Relaxed structures from a DFT study of Hf(NEtMe)4 adsorbed on α-cristobalite SiO2(101) with 2.4 OSiMe3 and 2.4 OH per nm²

They can include metastable forms and reference structures, such as a clean host or a free molecule. Learned potentials proposed many of the starting structures, and made any amorphous part.

A slab (C24H80HfN4O64Si36), relaxed in r2SCAN+rVV10 with the first 40 atoms held:
209
Lattice="12.8567 0 0 -2.0524 12.6918 0 0 0 36" pbc="T T F"
H 7.08 2.814 5
H 3.353 5.987 5
H -0.375 9.16 5
H 8.755 12.333 5
H 1.73 0.184 5.474
H 10.859 3.357 5.474
H 7.132 6.53 5.474
H 3.405 9.703 5.474
O 5.86 1.102 6.332
O 2.133 4.275 6.332
O 11.262 7.448 6.332
O 7.535 10.621 6.332
Si 6.589 2.542 6.355
Si 2.862 5.715 6.355
Si -0.866 8.888 6.355
Si 8.264 12.061 6.355
Si 2.254 0.294 6.843
O 9.267 0.518 6.773
Si 11.383 3.467 6.843
O 5.539 3.691 6.773
Si 7.656 6.64 6.843
O 1.812 6.864 6.773
Si 3.929 9.813 6.843
O 10.941 10.037 6.773
O 0 2.816 6.898
O 9.129 5.989 6.898
O 5.402 9.162 6.898
O 1.675 12.335 6.898
Si 5.232 0.017 7.345
O 2.383 1.84 7.29
Si 1.505 3.19 7.345
O 11.512 5.013 7.29
Si 10.634 6.363 7.345
O 7.785 8.186 7.29
Si 6.907 9.536 7.345
O 4.058 11.358 7.29
O 7.806 2.577 7.414
O 4.078 5.75 7.414
O 0.351 8.923 7.414
O 9.48 12.096 7.414
Si 9.104 1.724 7.832
Si 5.377 4.893 7.845
Si 1.648 8.066 7.844
O 10.411 2.671 7.865
O 6.682 5.845 7.865
O 2.957 9.014 7.865
Si 10.777 11.234 7.854
O -0.773 12.188 7.865
O 5.275 0.639 8.835
O 1.559 3.792 8.85
O 10.673 7.006 8.826
O 6.909 10.141 8.855
O 8.882 1.129 9.308
O 5.181 4.3 9.332
O 1.432 7.48 9.331
O 10.579 10.638 9.343
O 9.678 5.022 10.196
O 2.209 11.344 10.214
Si 4.887 0.141 10.32
O 0.576 1.826 10.274
Si 1.185 3.32 10.35
Si 10.289 6.515 10.314
O 5.928 8.182 10.292
Si 6.542 9.676 10.361
O 11.136 0.606 10.593
Si 9.629 1.15 10.734
O 7.407 3.791 10.686
O 3.648 6.941 10.657
O -0.079 10.116 10.719
Si 5.883 4.303 10.787
Si 2.14 7.495 10.781
Si -1.599 10.646 10.814
O 3.764 1.118 10.947
O 0.065 4.308 10.967
O 9.173 7.491 10.951
O 5.442 10.65 11.043
Si 8.901 4.057 11.242
O 11.599 6.559 11.249
O 6.188 0.203 11.269
Si 12.583 0.867 11.268
O 2.477 3.371 11.319
Si 5.111 7.203 11.291
O 7.852 9.73 11.298
Si 1.413 10.405 11.274
O 9.68 2.646 11.354
O 5.891 5.795 11.425
O 2.184 8.989 11.409
O -1.567 12.145 11.428
O 8.804 0.177 11.706
O 5.066 3.3 11.743
Si -0.052 5.664 11.844
O 1.317 6.523 11.766
O 10.417 9.676 11.792
Si 3.696 2.452 11.862
Si 9.05 8.817 11.879
Si 5.371 12.046 11.868
O 8.927 4.697 12.732
O 1.427 11.079 12.747
O 12.468 1.501 12.756
O 5.034 7.814 12.793
H 12.099 2.385 12.85
H 8.455 5.524 12.873
H 4.636 8.683 12.907
H 1.094 11.976 12.854
O 3.48 1.992 13.389
H 7.796 2.239 13.444
O -0.331 5.27 13.374
O 8.755 8.357 13.383
O 5.185 11.8 13.446
H -0.101 8.342 13.59
H 3.685 5.056 13.79
H 6.133 1.892 13.919
H 11.051 8.028 13.919
H 10.062 0.447 14.085
H 6.718 6.151 14.216
H 6.465 9.962 14.224
C 7.171 1.852 14.252
C -0.801 7.935 14.327
H 0.881 3.443 14.441
H 5.157 4.284 14.383
C 4.103 4.467 14.611
H 2.098 6.527 14.645
H 2.081 8.96 14.58
Si 7.682 0.118 14.708
Si 3.263 2.817 14.828
Si -0.324 6.195 14.765
Si 8.038 8.14 14.862
H 3.241 10.246 14.916
C 9.529 0.087 14.967
H 1.064 1.796 15.036
H 8.231 5.631 14.998
C 7.441 6.382 15.004
H 7.286 2.537 15.097
C 1.432 2.82 15.146
C 6.585 9.281 15.066
H 0.361 10.427 15.069
H -0.735 8.568 15.216
H 5.659 8.711 15.16
H 7.859 11.787 15.21
C 1.401 6.253 15.44
C 2.676 9.424 15.379
H 4.056 5.079 15.514
H 10.36 5.264 15.468
H 1.365 11.745 15.605
H 3.389 8.674 15.731
H 9.787 0.752 15.798
H 1.722 5.301 15.853
C 11.354 5.333 15.916
H 6.905 6.278 15.954
H 6.703 9.884 15.967
C 0.848 10.837 15.963
H 5.139 1.794 16.126
H 11.702 4.313 16.099
H 9.716 9.513 16.061
H 3.659 12.187 16.078
C 4.064 1.919 16.242
H 1.198 3.153 16.161
H 1.498 7.011 16.221
H 10.096 7.797 16.231
C 9.282 8.519 16.194
C 4.74 12.211 16.224
H 3.614 0.938 16.399
N 1.828 9.889 16.468
H 5.051 11.204 16.508
H -0.893 11.961 16.551
H 11.262 5.833 16.882
C -0.218 11.215 16.977
H 6.997 0.183 17.068
H 4.842 7.146 17.148
H 3.893 2.502 17.153
H 8.776 8.505 17.165
H -0.811 10.344 17.264
H 4.773 8.845 17.604
H 2.608 5.07 17.819
H 0.116 7.412 17.829
H 0.206 11.641 17.892
C 4.639 7.825 17.99
H 2.353 12.318 18.088
H 4.339 5.072 18.178
H 11.471 8.187 18.351
Hf 2.124 9.315 18.422
C 3.344 5.155 18.62
N 3.314 7.663 18.554
H 5.426 7.668 18.746
C -0.413 7.809 18.704
C 2.707 12.255 19.116
H 5.721 0.095 19.159
H 3.214 4.311 19.301
N 0.374 8.847 19.34
C 3.171 6.473 19.371
H -0.608 6.951 19.363
N 2.843 10.874 19.539
H 4.055 0.118 19.757
H 2.18 6.498 19.834
H -1.267 9.968 20.013
H 3.903 6.501 20.198
C -0.328 9.538 20.404
H 0.292 10.38 20.724
H 4.308 8.849 20.8
C 3.402 10.815 20.877
H 4.373 11.338 20.901
H 11.521 7.853 21.354
H 2.639 8.848 21.378
C 3.583 9.402 21.399
C -0.652 8.664 21.613
H 2.748 11.375 21.568
H 0.259 8.221 22.02
H -1.127 9.257 22.397
H 3.934 9.422 22.432

A slab (C24H80HfN4O64Si36), relaxed in r2SCAN+rVV10 with the first 40 atoms held:
209
Lattice="12.8567 0 0 -2.0524 12.6918 0 0 0 36" pbc="T T F"
H 7.08 2.814 5
H 3.353 5.987 5
H -0.375 9.16 5
H 8.755 12.333 5
H 1.73 0.184 5.474
H 10.859 3.357 5.474
H 7.132 6.53 5.474
H 3.405 9.703 5.474
O 5.86 1.102 6.332
O 2.133 4.275 6.332
O 11.262 7.448 6.332
O 7.535 10.621 6.332
Si 6.589 2.542 6.355
Si 2.862 5.715 6.355
Si -0.866 8.888 6.355
Si 8.264 12.061 6.355
Si 2.254 0.294 6.843
O 9.267 0.518 6.773
Si 11.383 3.467 6.843
O 5.539 3.691 6.773
Si 7.656 6.64 6.843
O 1.812 6.864 6.773
Si 3.929 9.813 6.843
O 10.941 10.037 6.773
O 0 2.816 6.898
O 9.129 5.989 6.898
O 5.402 9.162 6.898
O 1.675 12.335 6.898
Si 5.232 0.017 7.345
O 2.383 1.84 7.29
Si 1.505 3.19 7.345
O 11.512 5.013 7.29
Si 10.634 6.363 7.345
O 7.785 8.186 7.29
Si 6.907 9.536 7.345
O 4.058 11.358 7.29
O 7.806 2.577 7.414
O 4.078 5.75 7.414
O 0.351 8.923 7.414
O 9.48 12.096 7.414
Si 9.104 1.721 7.841
Si 5.377 4.893 7.844
Si 1.648 8.07 7.835
O 10.41 2.672 7.866
O 6.682 5.844 7.865
O 2.958 9.015 7.865
Si 10.778 11.235 7.854
O -0.774 12.191 7.865
O 5.279 0.64 8.836
O 10.683 6.982 8.836
O 6.968 10.156 8.837
O 1.492 3.793 8.862
O 8.895 1.127 9.323
O 5.177 4.297 9.328
O 1.419 7.488 9.316
O 10.59 10.64 9.344
O 5.938 8.181 10.212
O 2.12 11.39 10.197
Si 4.844 0.165 10.315
O 0.491 1.889 10.349
O 9.678 5.035 10.276
Si 10.289 6.533 10.334
Si 6.537 9.678 10.315
Si 1.135 3.37 10.387
O 3.659 6.952 10.595
O 11.096 0.584 10.7
O 7.398 3.796 10.686
Si 2.162 7.528 10.744
Si 9.586 1.139 10.78
Si 5.878 4.32 10.783
O -0.104 10.089 10.782
Si -1.612 10.664 10.825
O 3.741 1.178 10.914
O 9.166 7.54 10.91
O 5.394 10.669 10.88
O 0.057 4.363 11.086
Si 5.118 7.225 11.231
O 6.12 0.182 11.3
Si 12.557 0.874 11.334
O 2.462 3.422 11.306
Si 8.876 4.056 11.288
O 11.583 6.605 11.29
O 7.787 9.738 11.328
Si 1.401 10.417 11.28
O 9.639 2.637 11.399
O 5.896 5.82 11.397
O 2.226 9.028 11.356
O -1.543 12.172 11.411
O 8.722 0.174 11.734
O 1.339 6.58 11.741
Si 3.675 2.498 11.845
O 5.051 3.341 11.754
O 10.355 9.74 11.804
Si 5.315 11.985 11.818
Si -0.041 5.76 11.906
Si 9.015 8.838 11.87
O 5.025 7.871 12.714
O 8.852 4.665 12.792
H 4.67 8.76 12.816
O 1.459 11.073 12.764
O 12.482 1.44 12.854
H 8.491 5.547 12.921
H 1.076 11.947 12.89
H 12.068 2.294 13.008
H -0.005 8.627 13.171
O 5.122 11.515 13.341
O 3.45 2.03 13.367
O 8.731 8.319 13.354
O -0.245 5.56 13.495
H 7.686 1.9 13.683
H 5.958 1.551 13.808
H 11.278 8.343 13.898
H 4.169 5.02 14.056
H 2.503 7.015 14.091
C -0.507 8.341 14.098
C 6.913 1.473 14.33
H 1.176 3.875 14.345
H 6.293 9.664 14.544
H 7.719 12.593 14.505
H 5.5 3.98 14.562
Si 0.107 6.691 14.69
Si 3.356 2.796 14.846
C 4.479 4.286 14.804
H -0.296 9.127 14.828
Si 5.28 12.397 14.751
Si 8.286 8.235 14.947
H 11.152 3.556 14.979
H 7.501 5.889 15.028
C 1.938 6.812 15.002
H 5.829 8.029 14.999
H 0.979 2.298 15.102
C 1.572 3.215 15.118
H 9.264 5.938 15.104
H 6.864 2.102 15.222
C 6.543 8.829 15.198
C 7.047 12.341 15.331
H 11.09 1.84 15.434
C 8.354 6.44 15.436
H 9.693 10.214 15.425
H 2.343 5.911 15.461
H 3.099 11.547 15.505
H 2.118 7.643 15.692
H 7.34 11.37 15.73
H 8.881 2.9 15.795
C 11.025 2.862 15.814
H 4.498 4.792 15.773
C 9.477 9.273 15.937
C 4.098 11.597 15.944
H 9.252 0.392 16.121
H 4.939 1.319 16.067
H 1.415 3.697 16.087
H 10.427 8.764 16.106
H 3.288 0.702 16.17
C 3.896 1.61 16.171
H 11.052 6.076 16.178
H 6.413 9.158 16.233
H 4.423 10.575 16.152
H 0.152 0.306 16.289
C -0.724 6.174 16.273
H 11.856 3.007 16.506
C 9.698 3.107 16.502
H 8.301 6.345 16.525
H -0.333 5.222 16.637
H 9.604 4.174 16.759
H 9.05 9.518 16.913
H 4.026 12.126 16.896
H -0.524 6.929 17.039
H 9.567 12.183 17.016
H 3.777 2.081 17.151
C 10.561 12.591 17.232
H -1.655 11.743 17.522
H 1.452 1.786 17.585
H 7.42 2.039 17.596
N 9.53 2.311 17.702
H 6.491 10.676 18.164
H 5.997 12.358 18.164
N 12.551 0.916 18.272
C 8.196 2.451 18.26
C 1.007 1.462 18.537
H 7.942 3.503 18.457
C 6.436 11.58 18.797
H 1.678 0.674 18.922
Hf 10.647 1.168 18.954
H 0.363 3.44 19.108
H 8.11 1.92 19.221
H 8.555 10.031 19.156
N 7.771 11.996 19.176
C 0.986 2.631 19.5
H 4.497 11.046 19.608
H 1.995 3.021 19.651
C 8.554 10.938 19.782
H 9.598 11.251 19.896
H 9.905 3.926 20.044
C 5.495 11.307 19.968
H 0.577 2.342 20.469
H 5.851 10.482 20.586
H 5.413 12.193 20.603
N 10.628 2.118 20.759
H 8.193 10.643 20.778
C 10.175 3.477 21.005
H 12.113 4.446 21.114
H 9.253 3.457 21.613
H 11.069 0.316 21.742
C 11.193 4.379 21.698
H 10.786 5.386 21.814
C 10.864 1.365 21.975
H 11.722 1.739 22.55
H 9.988 1.383 22.642
H 11.448 4.012 22.693

A slab (C24H80HfN4O64Si36), relaxed in r2SCAN+rVV10 with the first 40 atoms held:
209
Lattice="12.8567 0 0 -2.0524 12.6918 0 0 0 36" pbc="T T F"
H 7.08 2.814 5
H 3.353 5.987 5
H -0.375 9.16 5
H 8.755 12.333 5
H 1.73 0.184 5.474
H 10.859 3.357 5.474
H 7.132 6.53 5.474
H 3.405 9.703 5.474
O 5.86 1.102 6.332
O 2.133 4.275 6.332
O 11.262 7.448 6.332
O 7.535 10.621 6.332
Si 6.589 2.542 6.355
Si 2.862 5.715 6.355
Si -0.866 8.888 6.355
Si 8.264 12.061 6.355
Si 2.254 0.294 6.843
O 9.267 0.518 6.773
Si 11.383 3.467 6.843
O 5.539 3.691 6.773
Si 7.656 6.64 6.843
O 1.812 6.864 6.773
Si 3.929 9.813 6.843
O 10.941 10.037 6.773
O 0 2.816 6.898
O 9.129 5.989 6.898
O 5.402 9.162 6.898
O 1.675 12.335 6.898
Si 5.232 0.017 7.345
O 2.383 1.84 7.29
Si 1.505 3.19 7.345
O 11.512 5.013 7.29
Si 10.634 6.363 7.345
O 7.785 8.186 7.29
Si 6.907 9.536 7.345
O 4.058 11.358 7.29
O 7.806 2.577 7.414
O 4.078 5.75 7.414
O 0.351 8.923 7.414
O 9.48 12.096 7.414
Si 9.102 1.721 7.836
Si 5.373 4.891 7.846
Si 1.655 8.064 7.848
Si 10.779 11.242 7.838
O 10.41 2.67 7.866
O 6.683 5.838 7.866
O 2.953 9.024 7.864
O -0.772 12.191 7.864
O 5.278 0.64 8.836
O 1.528 3.809 8.846
O 10.655 6.995 8.837
O 6.929 10.138 8.851
O 8.886 1.116 9.313
O 5.133 4.294 9.326
O 1.516 7.447 9.334
O 10.572 10.656 9.322
O 0.575 1.821 10.246
O 9.603 5.017 10.172
Si 4.919 0.174 10.339
Si 1.161 3.325 10.342
Si 10.252 6.491 10.319
O 5.937 8.197 10.299
O 2.262 11.368 10.274
Si 6.561 9.686 10.363
O 11.138 0.603 10.593
O 7.352 3.688 10.599
O -0.038 10.158 10.635
Si 9.631 1.152 10.741
Si 5.862 4.293 10.767
O 3.691 6.933 10.845
Si 2.173 7.474 10.812
Si -1.561 10.66 10.761
O 3.798 1.161 10.955
O 0.037 4.275 11.014
O 9.153 7.464 10.996
O 5.481 10.703 11.001
Si 12.591 0.863 11.246
Si 8.82 4.025 11.187
O 6.229 0.253 11.273
O 9.673 2.66 11.336
O 2.455 3.391 11.298
O 11.558 6.505 11.262
O 7.888 9.743 11.286
Si 1.429 10.401 11.272
O 5.981 5.789 11.374
Si 5.203 7.219 11.365
O 2.169 8.978 11.404
O -1.551 12.145 11.418
O 10.485 9.643 11.704
O 8.829 0.201 11.754
O 5.018 3.372 11.788
O 1.293 6.502 11.75
Si 3.666 2.491 11.872
Si -0.071 5.648 11.871
Si 9.093 8.835 11.858
Si 5.393 12.059 11.87
O 12.481 1.524 12.728
O 8.723 4.674 12.668
H 8.221 5.492 12.748
H 12.104 2.41 12.766
O 5.335 7.945 12.789
O 1.367 11.024 12.771
H 0.95 11.885 12.875
H 7.51 2.142 13.311
H -1.197 8.303 13.275
O 3.392 2.044 13.382
O -0.343 5.306 13.422
O 8.893 8.49 13.418
O 5.172 11.781 13.438
H 9.055 11.617 13.516
H 3.5 6.175 13.568
H 4.944 7.711 13.666
H 5.823 1.917 13.777
H 0.483 8.103 13.752
H 2.826 8.663 13.832
H 10.584 10.903 14.034
C 6.849 1.837 14.127
C -0.549 8.024 14.106
C 9.553 11.096 14.339
H 9.499 6.402 14.438
H 6.336 10.009 14.35
H -0.659 12.617 14.394
H 9.747 0.653 14.631
H 0.455 2.71 14.625
H 6.062 4.49 14.632
H 6.283 6.242 14.559
C 3.272 6.326 14.634
Si 7.323 0.147 14.722
Si -0.88 6.277 14.676
H 2.183 6.375 14.718
H 1.552 4.075 14.803
H 10.061 4.768 14.788
C 3.241 8.751 14.844
Si 8.736 9.476 14.757
H 3.973 9.56 14.785
Si 2.767 1.907 14.906
H 6.992 2.562 14.929
H -0.67 8.773 14.887
H 7.624 5.204 15.047
C 10.21 5.823 15.022
C 2.164 0.162 15.135
C 1.341 3.063 15.148
C 6.541 5.345 15.129
H 3.602 5.406 15.14
C 6.923 9.527 15.132
H 0.904 12.107 15.069
N 3.939 7.505 15.194
H 6.586 8.488 15.197
H 9.579 11.776 15.191
C 9.046 0.331 15.403
H 1.531 9.945 15.414
H 3.13 12.023 15.686
C 2.128 9.124 15.815
H 7.387 12.123 15.872
H 4.963 1.648 16.021
H 4.476 3.338 16.008
H 1.464 8.279 15.996
C 4.162 12.118 16.03
H 1.698 0.057 16.119
C 4.111 2.314 16.126
H 9.988 5.972 16.08
H 10.612 8.524 16.146
H 6.707 9.998 16.093
H 9.015 1.117 16.165
H 1.103 3.116 16.213
C -0.02 5.934 16.294
H 1.062 6.03 16.317
C 9.56 8.77 16.271
H 4.519 11.116 16.274
N 6.148 5.471 16.532
H 9.037 7.886 16.636
H -0.283 4.938 16.656
H 2.531 9.441 16.779
H 6.636 3.465 16.927
H 6.221 0.013 16.951
H -0.426 6.656 17.012
Hf 4.803 6.916 17.015
H 3.732 2.216 17.147
H 2.873 4.532 17.114
H 9.493 9.534 17.053
C 6.811 4.468 17.347
H 7.901 4.627 17.296
H 4.036 9.57 18.035
C 2.721 4.912 18.124
N 5.715 8.312 18.17
H 1.639 4.993 18.273
N 3.407 6.174 18.316
H 7.558 7.376 18.339
H 5.566 10.423 18.252
H 7.627 9.128 18.447
C 5.006 9.519 18.538
H 3.09 4.144 18.824
C 6.359 4.474 18.795
C 7.044 8.246 18.756
H 5.303 4.215 18.878
H 1.648 8.204 19.015
H 6.5 5.456 19.253
H 6.936 3.751 19.374
H 0.937 6.667 19.51
C 3.114 6.737 19.63
H 4.803 9.586 19.616
C 1.733 7.381 19.729
H 3.874 7.482 19.873
C 7.059 8.157 20.281
H 3.203 5.945 20.393
H 6.462 7.31 20.627
H 8.082 8.025 20.639
H 1.561 7.775 20.733
H 6.664 9.061 20.746

A slab (C24H80HfN4O64Si36), relaxed in r2SCAN+rVV10 with the first 40 atoms held:
209
Lattice="12.8567 0 0 -2.0524 12.6918 0 0 0 36" pbc="T T F"
H 7.08 2.814 5
H 3.353 5.987 5
H -0.375 9.16 5
H 8.755 12.333 5
H 1.73 0.184 5.474
H 10.859 3.357 5.474
H 7.132 6.53 5.474
H 3.405 9.703 5.474
O 5.86 1.102 6.332
O 2.133 4.275 6.332
O 11.262 7.448 6.332
O 7.535 10.621 6.332
Si 6.589 2.542 6.355
Si 2.862 5.715 6.355
Si -0.866 8.888 6.355
Si 8.264 12.061 6.355
Si 2.254 0.294 6.843
O 9.267 0.518 6.773
Si 11.383 3.467 6.843
O 5.539 3.691 6.773
Si 7.656 6.64 6.843
O 1.812 6.864 6.773
Si 3.929 9.813 6.843
O 10.941 10.037 6.773
O 0 2.816 6.898
O 9.129 5.989 6.898
O 5.402 9.162 6.898
O 1.675 12.335 6.898
Si 5.232 0.017 7.345
O 2.383 1.84 7.29
Si 1.505 3.19 7.345
O 11.512 5.013 7.29
Si 10.634 6.363 7.345
O 7.785 8.186 7.29
Si 6.907 9.536 7.345
O 4.058 11.358 7.29
O 7.806 2.577 7.414
O 4.078 5.75 7.414
O 0.351 8.923 7.414
O 9.48 12.096 7.414
Si 9.102 1.72 7.842
Si 1.65 8.07 7.83
Si 10.78 11.239 7.844
O 10.411 2.669 7.866
Si 5.376 4.887 7.856
O 6.68 5.843 7.866
O 2.957 9.018 7.865
O -0.773 12.193 7.865
O 5.283 0.659 8.829
O 1.505 3.814 8.845
O 10.665 6.98 8.838
O 6.956 10.146 8.847
O 8.884 1.126 9.325
O 5.187 4.286 9.345
O 1.43 7.47 9.304
O 10.596 10.641 9.33
O 9.616 5.034 10.25
O 2.209 11.389 10.191
Si 4.885 0.185 10.32
O 0.491 1.867 10.258
Si 1.117 3.355 10.346
Si 10.268 6.512 10.332
O 5.963 8.199 10.282
Si 6.579 9.691 10.351
O 11.1 0.57 10.65
O 3.683 6.935 10.593
Si 2.181 7.499 10.726
O -0.04 10.132 10.709
Si 9.601 1.151 10.77
O 7.363 3.742 10.764
Si 5.849 4.301 10.825
Si -1.559 10.665 10.785
O 3.771 1.174 10.943
O 0.022 4.338 11.023
O 9.164 7.514 10.95
O 5.465 10.685 10.968
Si 1.462 10.406 11.239
O 6.177 0.216 11.283
Si 12.564 0.869 11.264
O 2.421 3.4 11.288
Si 8.861 4.049 11.296
O 11.572 6.573 11.277
Si 5.129 7.217 11.263
O 2.256 9.003 11.325
O 7.871 9.754 11.317
O 9.675 2.653 11.371
O 5.909 5.812 11.409
O -1.531 12.171 11.39
O 1.338 6.55 11.706
O 8.763 0.212 11.772
O 4.978 3.366 11.811
O 10.463 9.694 11.756
Si 3.617 2.492 11.878
Si -0.042 5.725 11.864
Si 9.093 8.844 11.868
Si 5.354 12.032 11.861
O 1.517 11.035 12.733
O 12.493 1.486 12.764
O 8.887 4.663 12.796
O 5.004 7.835 12.758
H 12.068 2.341 12.877
H 8.498 5.53 12.949
H 4.644 8.722 12.859
H 0.993 11.822 12.909
O 3.284 2.032 13.375
O -0.222 5.475 13.441
O 8.872 8.407 13.4
H 0.391 8.593 13.417
O 5.128 11.625 13.397
H 7.209 1.957 13.676
H 8.732 11.524 13.71
H 5.503 1.524 13.813
H -1.27 8.298 13.935
H -0.808 12.452 13.945
H 2.633 6.708 14.06
H 0.919 3.567 14.204
C -0.225 8.227 14.241
H 10.322 10.917 14.185
C 6.458 1.506 14.334
H 5.728 5.804 14.284
H 6.54 4.241 14.405
H 6.262 9.929 14.407
C 9.278 10.992 14.496
Si 0.244 6.481 14.699
Si 2.497 1.733 14.805
Si 8.603 9.282 14.8
Si 4.946 12.492 14.812
C -0.196 12.676 14.822
H 6.365 8.255 14.924
H 0.586 11.923 14.925
C 6.204 5.106 14.978
H 8.107 6.13 14.984
C 2.091 6.41 14.96
H 9.351 0.5 15.115
C 1.093 2.925 15.066
H -0.068 8.91 15.081
C 6.768 9.253 15.097
H 6.367 2.149 15.21
H 0.164 2.388 15.27
H 2.451 5.423 15.257
H 2.778 11.405 15.278
H 9.246 11.61 15.395
H 9.645 4.369 15.575
C 8.599 0.009 15.738
H 8.328 3.204 15.652
H 5.45 4.774 15.699
C 7.354 5.785 15.714
H -0.855 12.567 15.688
H 2.366 7.113 15.753
C 3.726 11.503 15.81
H 1.303 3.569 15.922
H 4.121 10.494 15.961
H 11.109 6.079 16.1
H 10.59 8.607 16.126
H 6.516 9.554 16.116
H 6.97 11.774 16.121
H 4.47 1.172 16.213
C 3.702 1.942 16.203
H 4.199 2.913 16.162
C 8.868 3.961 16.238
C -0.675 5.915 16.209
H 6.966 6.701 16.171
C 9.508 8.522 16.235
H -0.517 4.853 16.405
H 9.262 7.472 16.403
H 8.404 0.668 16.591
N 8 5.001 16.751
H 3.533 11.933 16.795
H 9.366 3.442 17.063
H -0.343 6.473 17.088
H 9.225 9.062 17.145
H 3.16 1.886 17.152
H 4.643 7.138 17.189
H 6.773 2.732 17.482
H 6.158 7.817 17.787
H 3.571 4.408 17.901
H 2.816 5.984 18.145
C 5.242 7.301 18.096
H 5.96 1.356 18.233
C 6.314 2.374 18.407
H 10.221 5.572 18.48
H 5.436 2.993 18.609
H 10.642 7.278 18.594
C 3.251 5.126 18.66
Hf 7.484 5.398 18.696
H 4.691 8.002 18.742
N 5.562 6.075 18.807
C 10.164 6.449 19.135
H 2.464 4.666 19.261
H 8.131 1.718 19.354
C 4.429 5.539 19.541
N 8.788 6.754 19.49
C 7.295 2.407 19.566
N 7.807 3.736 19.841
H 9.157 8.787 19.854
H 10.773 6.234 20.027
H 6.676 8.504 20.023
H 4.772 4.675 20.119
H 4.078 6.284 20.274
C 8.73 7.905 20.363
H 6.802 2.007 20.468
H 9.543 3.038 20.84
C 7.331 8.23 20.85
C 8.685 3.709 20.998
H 9.07 4.706 21.213
H 9.383 7.728 21.236
H 6.885 7.373 21.361
H 7.361 9.067 21.55
H 8.156 3.348 21.892

A slab (C12H48O64Si36), relaxed in r2SCAN+rVV10 with the first 40 atoms held:
160
Lattice="12.8567 0 0 -2.0524 12.6918 0 0 0 29" pbc="T T F"
H 7.08 2.814 5
H 3.353 5.987 5
H -0.375 9.16 5
H 8.755 12.333 5
H 1.73 0.184 5.474
H 10.859 3.357 5.474
H 7.132 6.53 5.474
H 3.405 9.703 5.474
O 5.86 1.102 6.332
O 2.133 4.275 6.332
O 11.262 7.448 6.332
O 7.535 10.621 6.332
Si 6.589 2.542 6.355
Si 2.862 5.715 6.355
Si -0.866 8.888 6.355
Si 8.264 12.061 6.355
Si 2.254 0.294 6.843
O 9.267 0.518 6.773
Si 11.383 3.467 6.843
O 5.539 3.691 6.773
Si 7.656 6.64 6.843
O 1.812 6.864 6.773
Si 3.929 9.813 6.843
O 10.941 10.037 6.773
O 0 2.816 6.898
O 9.129 5.989 6.898
O 5.402 9.162 6.898
O 1.675 12.335 6.898
Si 5.232 0.017 7.345
O 2.383 1.84 7.29
Si 1.505 3.19 7.345
O 11.512 5.013 7.29
Si 10.634 6.363 7.345
O 7.785 8.186 7.29
Si 6.907 9.536 7.345
O 4.058 11.358 7.29
O 7.806 2.577 7.414
O 4.078 5.75 7.414
O 0.351 8.923 7.414
O 9.48 12.096 7.414
Si 9.104 1.722 7.836
Si 5.377 4.891 7.847
Si 1.649 8.069 7.838
O 10.411 2.671 7.866
O 6.681 5.844 7.866
O 2.957 9.015 7.865
Si 10.778 11.235 7.854
O -0.774 12.19 7.865
O 5.28 0.634 8.837
O 10.677 7.001 8.828
O 6.941 10.15 8.846
O 1.517 3.801 8.851
O 8.881 1.124 9.312
O 5.18 4.295 9.333
O 1.427 7.487 9.323
O 10.587 10.64 9.345
O 9.615 5.064 10.219
O 2.119 11.404 10.233
Si 4.839 0.183 10.321
O 0.487 1.886 10.304
Si 10.252 6.549 10.316
O 5.882 8.221 10.256
Si 6.511 9.707 10.339
Si 1.122 3.37 10.361
O 11.093 0.578 10.656
O 7.376 3.77 10.728
O 3.634 6.938 10.661
Si 9.595 1.161 10.755
Si 5.863 4.323 10.798
Si 2.138 7.527 10.769
O -0.111 10.097 10.79
Si -1.621 10.667 10.829
O 3.732 1.212 10.887
O 9.139 7.562 10.897
O 5.399 10.719 10.933
O 0.023 4.375 10.998
O 6.11 0.227 11.311
Si 12.548 0.882 11.296
O 9.68 2.67 11.339
O 2.419 3.429 11.321
Si 8.874 4.068 11.26
O 11.537 6.599 11.286
Si 5.103 7.226 11.269
O 7.772 9.753 11.342
Si 1.389 10.423 11.301
O 5.908 5.832 11.39
O 2.208 9.029 11.373
O -1.556 12.179 11.407
O 8.723 0.238 11.739
Si 3.641 2.509 11.847
O 5.003 3.377 11.779
O 1.285 6.592 11.757
O 10.345 9.745 11.809
Si 5.316 12.056 11.846
Si -0.082 5.739 11.868
Si 9 8.848 11.875
O 12.449 1.484 12.799
O 8.909 4.681 12.761
O 5.041 7.835 12.772
O 1.431 11.063 12.792
H 12.068 2.36 12.913
H 8.48 5.528 12.916
H 4.662 8.711 12.896
H 1.078 11.949 12.919
O 3.393 1.998 13.351
O -0.303 5.425 13.43
O 8.729 8.325 13.363
H 0.021 8.516 13.41
O 5.138 11.67 13.395
H 7.647 2.103 13.658
H 11.194 8.229 13.846
H 5.955 1.705 13.959
H 3.901 4.966 14.161
C -0.639 8.168 14.21
H 9.864 0.306 14.338
H 6.392 9.857 14.345
C 6.96 1.653 14.38
H 0.946 3.652 14.395
H 6.905 6.028 14.456
H 2.288 6.845 14.481
H 5.267 3.982 14.683
Si -0.142 6.456 14.739
Si 5.415 12.593 14.762
Si 3.191 2.682 14.859
C 4.227 4.231 14.902
Si 8.109 8.136 14.889
H -0.532 8.876 15.036
H 0.843 2.018 15.052
C 1.378 2.968 15.127
H 8.522 5.646 15.083
H 5.676 8.453 15.13
C 6.544 9.113 15.126
C 7.686 6.342 15.156
C 7.231 12.608 15.179
H 6.988 2.277 15.278
C 1.629 6.551 15.301
H 7.628 11.626 15.435
H 1.996 5.614 15.714
H 10.597 5.691 15.769
H 3.343 11.73 15.772
H 4.196 4.716 15.881
H 9.676 9.765 15.887
H 3.305 0.484 15.983
H 9.459 0.578 16.032
H 4.846 1.332 16.138
C 3.766 1.463 16.137
H 1.199 3.379 16.124
C 11.643 5.727 16.073
H 1.714 7.316 16.079
H 10.277 8.126 16.131
C 9.377 8.738 16.112
H 6.58 9.634 16.085
C 4.382 11.814 16.097
H 7.261 6.238 16.159
H 11.961 4.703 16.282
H 4.737 10.809 16.322
H 11.708 6.296 17.003
H 4.4 12.395 17.022
H 3.47 1.809 17.131
H 8.945 8.731 17.117
